Relaxed structures: Pm-3m KMgF3(110) on Fd-3m La2Zr2O7(110)

4 cells of KMgF3(110) on 1 of La2Zr2O7(110), with [001] along [1-10]; the film is strained by −3.5% and −3.5% in the plane and +2.6% along its normal. The learned potential PET-MAD placed the film on the substrate, for up to three pairs of terminations. DFT then relaxed up to 6 Å on each side of the interface, with the rest of the substrate held and the rest of the film rigid, and the same atoms of each slab alone.

The interface (84 F, 28 K, 20 La, 28 Mg, 70 O and 20 Zr atoms), relaxed in r2SCAN+rVV10:
250
Lattice="7.6252 0 0 0 10.7837 0 0 0 53.76" pbc="T T F"
O 1.7 8.136 6.828
O 5.925 8.134 6.834
La 3.809 9.623 7.057
Zr 0 9.255 7.154
O 1.493 0.008 7.381
O 6.132 0.007 7.38
O 3.814 0.68 8.702
La 1.927 6.744 8.834
La 5.697 6.744 8.829
O 0 2.134 8.923
O 3.813 5.228 8.912
O 3.81 8.34 8.868
Zr 1.81 1.202 8.997
Zr 5.815 1.199 8.997
O 0 5.549 8.981
O 0.003 8.571 8.987
O 2.254 2.711 10.374
O 5.368 2.712 10.37
O 1.597 10.747 10.52
O 6.027 10.748 10.521
Zr 3.811 4.118 10.68
La 7.624 4.053 10.675
La 3.812 9.314 10.91
Zr 0 9.361 10.9
O 2.242 5.39 11.184
O 5.381 5.387 11.189
O 1.597 8.108 11.162
O 6.028 8.105 11.158
O 3.813 0 12.719
La 1.906 1.348 12.719
La 5.719 1.348 12.719
O 0 2.696 12.719
O 3.813 3.158 12.719
O 0 5.854 12.719
Zr 1.906 6.74 12.719
Zr 5.719 6.74 12.719
O 3.813 7.626 12.719
O 0 10.322 12.719
O 2.233 5.392 14.299
O 5.392 5.392 14.299
O 1.579 8.088 14.299
O 6.046 8.088 14.299
La 0 4.044 14.626
Zr 3.813 4.044 14.626
Zr 0 9.436 14.626
La 3.813 9.436 14.626
O 1.579 0 14.952
O 6.046 0 14.952
O 2.233 2.696 14.952
O 5.392 2.696 14.952
O 3.813 0.462 16.532
Zr 1.906 1.348 16.532
Zr 5.719 1.348 16.532
O 0 2.234 16.532
O 3.813 4.93 16.532
O 0 5.392 16.532
La 1.906 6.74 16.532
La 5.719 6.74 16.532
O 3.813 8.088 16.532
O 0 8.55 16.532
O 1.579 0 18.111
O 6.046 0 18.111
O 2.233 2.696 18.111
O 5.392 2.696 18.111
La 0 4.044 18.438
Zr 3.813 4.044 18.438
Zr 0 9.436 18.438
La 3.813 9.436 18.438
O 2.233 5.392 18.765
O 5.392 5.392 18.765
O 1.579 8.088 18.765
O 6.046 8.088 18.765
O 3.813 0 20.345
La 1.906 1.348 20.345
La 5.719 1.348 20.345
O 0 2.696 20.345
O 3.813 3.158 20.345
O 0 5.854 20.345
Zr 1.906 6.74 20.345
Zr 5.719 6.74 20.345
O 3.813 7.626 20.345
O 0 10.322 20.345
O 1.559 8.187 21.814
O 6.067 8.188 21.812
O 2.258 5.475 21.97
O 5.367 5.471 21.964
La 3.814 9.212 22.147
Zr 0 9.397 22.215
Zr 3.813 4.128 22.324
La 7.621 4.14 22.307
O 1.67 0.044 22.467
O 5.954 0.043 22.468
O 2.18 2.785 22.551
O 5.444 2.783 22.552
Zr 1.822 1.332 23.974
Zr 5.803 1.329 23.977
O 0 2.205 24.235
O 3.815 5.033 24.222
O 7.624 5.417 24.207
O 0 8.248 24.16
O 3.813 8.15 24.267
La 1.966 6.497 24.512
La 5.661 6.497 24.53
O 3.812 1.146 24.59
O 1.451 10.551 25.168
O 6.179 10.554 25.172
Zr 0.002 9.252 25.835
La 3.808 9.836 25.913
O 1.707 8.281 26.687
O 5.922 8.276 26.684
F 1.947 5.294 26.925
F 5.678 5.294 26.927
F 2.213 0.242 27.516
F 5.408 0.239 27.514
K 0.003 6.656 28.184
K 3.81 6.663 28.157
F 0 3.851 28.259
F -0.001 9.6 28.32
K -0.001 1.303 28.398
F 3.813 3.84 28.362
Mg 1.905 4.111 28.423
Mg 5.721 4.11 28.425
F 3.812 9.185 28.509
Mg 1.893 9.358 28.475
Mg 5.732 9.356 28.473
K 3.812 1.346 28.871
F 1.85 2.669 29.837
F 5.775 2.668 29.837
F 1.778 7.995 29.849
F 5.847 7.993 29.848
F 1.895 5.347 29.875
F 5.731 5.346 29.876
F 1.909 10.644 30.069
F 5.716 10.643 30.069
Mg 1.9 6.708 31.313
F 3.813 6.722 31.266
Mg 5.727 6.708 31.313
F 0 1.335 31.356
Mg 1.891 1.312 31.369
Mg 5.735 1.311 31.368
F 3.813 1.369 31.415
K 0.001 4.016 31.351
K 3.813 4.036 31.352
F 0.001 6.656 31.415
K 0.001 9.382 31.381
K 3.815 9.374 31.37
F 1.896 2.687 32.768
F 5.731 2.687 32.767
F 1.939 5.362 32.771
F 5.688 5.362 32.771
F 1.921 8.059 32.768
F 5.706 8.059 32.768
F 1.905 10.778 32.828
F 5.721 10.778 32.828
K 0.001 1.317 34.221
K 3.814 1.317 34.221
F 0.001 4.013 34.221
Mg 1.907 4.013 34.221
F 3.814 4.013 34.221
Mg 5.72 4.013 34.221
K 0.001 6.709 34.221
K 3.814 6.709 34.221
F 0.001 9.405 34.221
Mg 1.907 9.405 34.221
F 3.814 9.405 34.221
Mg 5.72 9.405 34.221
F 1.907 2.665 35.654
F 5.72 2.665 35.654
F 1.907 5.361 35.654
F 5.72 5.361 35.654
F 1.907 8.057 35.654
F 5.72 8.057 35.654
F 1.907 10.753 35.654
F 5.72 10.753 35.654
F 0.001 1.317 37.087
Mg 1.907 1.317 37.087
F 3.814 1.317 37.087
Mg 5.72 1.317 37.087
K 0.001 4.013 37.087
K 3.814 4.013 37.087
F 0.001 6.709 37.087
Mg 1.907 6.709 37.087
F 3.814 6.709 37.087
Mg 5.72 6.709 37.087
K 0.001 9.405 37.087
K 3.814 9.405 37.087
F 1.907 2.665 38.52
F 5.72 2.665 38.52
F 1.907 5.361 38.52
F 5.72 5.361 38.52
F 1.907 8.057 38.52
F 5.72 8.057 38.52
F 1.907 10.753 38.52
F 5.72 10.753 38.52
K 0.001 1.317 39.953
K 3.814 1.317 39.953
F 0.001 4.013 39.953
Mg 1.907 4.013 39.953
F 3.814 4.013 39.953
Mg 5.72 4.013 39.953
K 0.001 6.709 39.953
K 3.814 6.709 39.953
F 0.001 9.405 39.953
Mg 1.907 9.405 39.953
F 3.814 9.405 39.953
Mg 5.72 9.405 39.953
F 1.907 2.665 41.385
F 5.72 2.665 41.385
F 1.907 5.361 41.385
F 5.72 5.361 41.385
F 1.907 8.057 41.385
F 5.72 8.057 41.385
F 1.907 10.753 41.385
F 5.72 10.753 41.385
F 0.002 1.321 42.821
Mg 1.909 1.314 42.833
F 3.815 1.321 42.821
Mg 5.721 1.314 42.833
K 0.002 3.99 42.795
K 3.814 3.99 42.795
F 0.002 6.713 42.821
Mg 1.909 6.706 42.833
F 3.815 6.713 42.821
Mg 5.721 6.706 42.833
K 0.002 9.382 42.795
K 3.814 9.382 42.795
F 1.906 5.283 44.165
F 5.719 5.283 44.165
F 1.906 10.675 44.165
F 5.719 10.675 44.165
F 1.907 2.586 44.356
F 5.719 2.586 44.356
F 1.907 7.978 44.356
F 5.719 7.978 44.356
Mg 1.908 4.073 45.644
Mg 5.721 4.073 45.644
Mg 1.908 9.465 45.644
Mg 5.721 9.465 45.644
F 0.002 3.768 45.812
F 3.814 3.768 45.812
F 0.002 9.16 45.812
F 3.814 9.16 45.812
K 0.001 1.209 45.865
K 3.813 1.209 45.865
K 0.001 6.601 45.865
K 3.813 6.601 45.865
F 1.906 0.022 46.939
F 5.719 0.022 46.939
F 1.906 5.414 46.939
F 5.719 5.414 46.939

The strained slab of Pm-3m KMgF3(110) alone (84 F, 28 K and 28 Mg atoms), relaxed in r2SCAN+rVV10:
140
Lattice="7.6252 0 0 0 10.7837 0 0 0 33.6" pbc="T T F"
F 1.916 0.026 6.96
F 5.715 0.026 6.961
F 1.911 5.416 6.96
F 5.721 5.416 6.96
K 0.003 1.204 7.996
K 3.816 1.2 8.034
K 0.004 6.594 8.013
K 3.816 6.593 8.014
F 0.003 3.768 8.085
F 3.816 3.767 8.092
F 0.003 9.159 8.078
F 3.815 9.158 8.095
Mg 1.909 4.066 8.239
Mg 5.722 4.065 8.239
Mg 1.908 9.457 8.238
Mg 5.722 9.457 8.238
F 1.905 2.569 9.518
F 5.726 2.568 9.517
F 1.904 7.961 9.517
F 5.727 7.96 9.517
F 1.907 5.261 9.732
F 5.723 5.26 9.733
F 1.905 10.652 9.732
F 5.725 10.652 9.732
Mg 1.908 1.305 11.05
Mg 5.723 1.305 11.05
Mg 1.909 6.697 11.05
Mg 5.722 6.697 11.05
F 0.003 1.31 11.07
F 3.815 1.31 11.056
K 0.003 3.979 11.086
K 3.815 3.983 11.088
F 0.003 6.701 11.068
F 3.816 6.703 11.059
K 0.003 9.373 11.088
K 3.815 9.372 11.084
F 1.911 2.671 12.476
F 5.72 2.671 12.476
F 1.911 5.37 12.52
F 5.72 5.37 12.52
F 1.91 8.063 12.476
F 5.721 8.063 12.476
F 1.911 10.761 12.52
F 5.72 10.762 12.52
K 0.003 1.309 13.935
K 3.816 1.309 13.935
F 0.003 4.004 13.935
Mg 1.909 4.004 13.935
F 3.816 4.004 13.935
Mg 5.722 4.004 13.935
K 0.003 6.7 13.935
K 3.816 6.7 13.935
F 0.003 9.396 13.935
Mg 1.909 9.396 13.935
F 3.816 9.396 13.935
Mg 5.722 9.396 13.935
F 1.909 2.656 15.368
F 5.722 2.656 15.368
F 1.909 5.352 15.368
F 5.722 5.352 15.368
F 1.909 8.048 15.368
F 5.722 8.048 15.368
F 1.909 10.744 15.368
F 5.722 10.744 15.368
F 0.003 1.309 16.8
Mg 1.909 1.309 16.8
F 3.816 1.309 16.8
Mg 5.722 1.309 16.8
K 0.003 4.004 16.8
K 3.816 4.004 16.8
F 0.003 6.7 16.8
Mg 1.909 6.7 16.8
F 3.816 6.7 16.8
Mg 5.722 6.7 16.8
K 0.003 9.396 16.8
K 3.816 9.396 16.8
F 1.909 2.656 18.233
F 5.722 2.656 18.233
F 1.909 5.352 18.233
F 5.722 5.352 18.233
F 1.909 8.048 18.233
F 5.722 8.048 18.233
F 1.909 10.744 18.233
F 5.722 10.744 18.233
K 0.003 1.309 19.666
K 3.816 1.309 19.666
F 0.003 4.004 19.666
Mg 1.909 4.004 19.666
F 3.816 4.004 19.666
Mg 5.722 4.004 19.666
K 0.003 6.7 19.666
K 3.816 6.7 19.666
F 0.003 9.396 19.666
Mg 1.909 9.396 19.666
F 3.816 9.396 19.666
Mg 5.722 9.396 19.666
F 1.909 2.656 21.099
F 5.722 2.656 21.099
F 1.909 5.352 21.099
F 5.722 5.352 21.099
F 1.909 8.048 21.099
F 5.722 8.048 21.099
F 1.909 10.744 21.099
F 5.722 10.744 21.099
F 0.004 1.313 22.535
Mg 1.911 1.306 22.546
F 3.817 1.313 22.535
Mg 5.724 1.306 22.546
K 0.004 3.982 22.509
K 3.816 3.982 22.509
F 0.004 6.705 22.535
Mg 1.911 6.698 22.546
F 3.817 6.705 22.535
Mg 5.724 6.698 22.546
K 0.004 9.374 22.509
K 3.816 9.374 22.509
F 1.908 5.275 23.878
F 5.721 5.275 23.878
F 1.908 10.667 23.878
F 5.721 10.667 23.878
F 1.909 2.578 24.07
F 5.722 2.578 24.07
F 1.909 7.97 24.07
F 5.722 7.97 24.07
Mg 1.91 4.065 25.358
Mg 5.723 4.065 25.358
Mg 1.91 9.457 25.358
Mg 5.723 9.457 25.358
F 0.004 3.76 25.526
F 3.816 3.76 25.526
F 0.004 9.152 25.526
F 3.816 9.152 25.526
K 0.003 1.201 25.579
K 3.816 1.201 25.579
K 0.003 6.593 25.579
K 3.816 6.593 25.579
F 1.908 0.014 26.653
F 5.721 0.014 26.653
F 1.908 5.406 26.653
F 5.721 5.406 26.653
